Relaxed crystal structures

MgSe (P63mc), relaxed in r2SCANh:
{"group": "P6_3mc", "cell": {"a": 4.222, "c": 6.795}, "sites": [["Mg", "2b", "1/3", "2/3", 0], ["Se", "2b", "1/3", "2/3", 0.3793]]}

MgSe (F-43m), relaxed in r2SCANh:
{"group": "F-43m", "cell": {"a": 5.943}, "sites": [["Mg", "4a", 0, 0, 0], ["Se", "4c", 0.25, 0.25, 0.25]]}

MgSe (F-43m), relaxed in PBEsol:
{"group": "F-43m", "cell": {"a": 5.937}, "sites": [["Mg", "4a", 0, 0, 0], ["Se", "4c", 0.25, 0.25, 0.25]]}

MgSe (P42/mnm), relaxed in r2SCANh:
{"group": "P4_2/mnm", "cell": {"a": 7.16, "c": 4.265}, "sites": [["Mg", "4f", 0.1721, 0.1721, 0], ["Se", "4g", 0.1893, 0.8107, 0]]}

Mg4Se3 (P-43m), relaxed in r2SCANh:
{"group": "P-43m", "cell": {"a": 5.709}, "sites": [["Mg", "4e", 0.2267, 0.2267, 0.2267], ["Se", "3c", 0, 0.5, 0.5]]}
